Relaxed structures: Os(0001) on N-ended TaN(11−21) (ε-TaN structure)

The metal film is strained to fit the substrate, and the learned potential PET-MAD placed it. DFT then relaxed the substrate's upper half and the film's two nearest planes, with the rest of the film rigid.

The substrate's slab alone (30 N and 30 Ta atoms), relaxed in r2SCAN+rVV10:
60
Lattice="-5.1009 5.886 0 -6.792 -5.886 0 0 0 28.0844" pbc="T T F"
Ta -5.856 -4.749 5.503
N -6.962 -2.939 5.5
Ta -7.205 -0.765 5.502
Ta -1.259 -0.765 5.502
N -8.841 0.586 5.503
N -2.894 0.586 5.503
Ta -5.01 1.137 5.503
N -6.117 2.947 5.5
N -5.188 -0.877 5.946
N -4.342 5.009 5.946
Ta -7.876 2.227 6.273
Ta -1.929 2.227 6.273
Ta -5.8 -2.434 7.27
Ta -9.503 -0.493 7.268
Ta -3.557 -0.493 7.268
Ta -4.955 3.452 7.27
N -5.583 -4.575 7.514
N -7.414 -1.012 7.514
N -1.468 -1.012 7.514
N -4.737 1.311 7.514
N -9.646 -2.589 7.776
N -3.699 -2.589 7.776
Ta -6.525 0.669 8.24
Ta -0.578 0.669 8.24
Ta -8.074 -2.119 9.216
Ta -9.493 1.805 9.216
Ta -3.546 1.805 9.216
Ta -7.229 3.767 9.216
N -5.99 -2.645 9.424
N -9.269 -0.333 9.424
N -3.323 -0.333 9.424
N -5.144 3.241 9.424
N -7.408 1.687 9.768
N -1.462 1.687 9.768
Ta -5.103 -0.984 10.211
Ta -4.256 4.9 10.215
Ta -6.627 -3.785 11.13
Ta -8.054 0.144 11.139
Ta -2.101 0.139 11.136
Ta -5.777 2.106 11.137
N -7.884 -1.971 11.331
N -7.037 3.913 11.337
N -9.666 1.574 11.384
N -3.711 1.573 11.395
N -6.843 -5.812 11.77
N -5.998 0.075 11.769
Ta -3.714 -2.646 12.157
Ta -2.837 3.223 12.214
Ta -4.309 0.19 13.043
Ta -6.702 -1.647 13.104
Ta -10.258 0.195 13.056
Ta -5.834 4.227 13.138
N -2.28 -0.075 13.294
N -8.23 -0.021 13.295
Ta -7.744 -4.481 13.602
N -4.709 -1.676 13.556
Ta -6.859 1.421 13.621
N -3.846 4.24 13.586
N -7.916 -2.692 14.183
N -6.875 3.164 14.337

The substrate's slab alone (30 N and 30 Ta atoms), relaxed in r2SCAN+rVV10:
60
Lattice="-5.1009 5.886 0 -6.792 -5.886 0 0 0 28.0844" pbc="T T F"
Ta -5.856 -4.749 5.503
N -6.962 -2.939 5.5
Ta -7.205 -0.765 5.502
Ta -1.259 -0.765 5.502
N -8.841 0.586 5.503
N -2.894 0.586 5.503
Ta -5.01 1.137 5.503
N -6.117 2.947 5.5
N -5.188 -0.877 5.946
N -4.342 5.009 5.946
Ta -7.876 2.227 6.273
Ta -1.929 2.227 6.273
Ta -5.8 -2.434 7.27
Ta -9.503 -0.493 7.268
Ta -3.557 -0.493 7.268
Ta -4.955 3.452 7.27
N -5.583 -4.575 7.514
N -7.414 -1.012 7.514
N -1.468 -1.012 7.514
N -4.737 1.311 7.514
N -9.646 -2.589 7.776
N -3.699 -2.589 7.776
Ta -6.525 0.669 8.24
Ta -0.578 0.669 8.24
Ta -8.074 -2.119 9.216
Ta -9.493 1.805 9.216
Ta -3.546 1.805 9.216
Ta -7.229 3.767 9.216
N -5.99 -2.645 9.424
N -9.269 -0.333 9.424
N -3.323 -0.333 9.424
N -5.144 3.241 9.424
N -7.408 1.687 9.768
N -1.462 1.687 9.768
Ta -5.104 -0.985 10.219
Ta -4.258 4.901 10.219
Ta -6.626 -3.782 11.136
Ta -8.049 0.139 11.14
Ta -2.102 0.139 11.14
Ta -5.781 2.104 11.136
N -7.882 -1.973 11.34
N -7.036 3.913 11.34
N -9.664 1.567 11.388
N -3.718 1.567 11.388
N -6.844 -5.809 11.773
N -5.999 0.077 11.773
Ta -3.708 -2.653 12.162
Ta -2.862 3.233 12.162
Ta -6.688 -1.656 13.14
Ta -10.251 0.187 13.055
Ta -4.305 0.187 13.055
Ta -5.842 4.23 13.14
N -8.226 -0.054 13.3
N -2.279 -0.054 13.3
Ta -7.714 -4.471 13.618
N -4.691 -1.671 13.562
Ta -6.868 1.415 13.618
N -3.846 4.215 13.562
N -7.732 -2.727 14.328
N -6.887 3.159 14.328

The strained film alone (48 Os atoms), relaxed in r2SCAN+rVV10:
48
Lattice="-5.1009 5.886 0 -6.792 -5.886 0 0 0 28.0844" pbc="T T F"
Os -5.982 -4.761 16.605
Os -7.682 -2.8 16.605
Os -5.134 -2.309 16.605
Os -2.586 -1.818 16.605
Os -9.382 -0.837 16.605
Os -6.834 -0.347 16.605
Os -4.286 0.144 16.605
Os -1.738 0.634 16.605
Os -8.534 1.615 16.605
Os -5.986 2.106 16.605
Os -3.438 2.596 16.605
Os -5.138 4.558 16.605
Os -7.396 -4.269 18.767
Os -4.848 -3.779 18.767
Os -9.096 -2.308 18.767
Os -6.548 -1.817 18.767
Os -4 -1.327 18.767
Os -1.452 -0.836 18.767
Os -10.797 -0.346 18.767
Os -8.249 0.145 18.767
Os -5.7 0.636 18.767
Os -3.152 1.126 18.767
Os -7.401 2.597 18.767
Os -4.853 3.088 18.767
Os -5.981 -4.761 20.979
Os -7.682 -2.799 20.979
Os -5.133 -2.309 20.979
Os -2.585 -1.818 20.979
Os -9.382 -0.837 20.979
Os -6.834 -0.347 20.979
Os -4.286 0.144 20.979
Os -1.737 0.634 20.979
Os -8.534 1.615 20.979
Os -5.986 2.106 20.979
Os -3.438 2.596 20.979
Os -5.138 4.558 20.979
Os -7.397 -4.271 23.134
Os -4.849 -3.78 23.134
Os -9.098 -2.309 23.134
Os -6.55 -1.818 23.134
Os -4.001 -1.328 23.134
Os -1.453 -0.837 23.134
Os -10.798 -0.347 23.134
Os -8.25 0.144 23.134
Os -5.702 0.634 23.134
Os -3.154 1.125 23.134
Os -7.402 2.596 23.134
Os -4.854 3.087 23.134
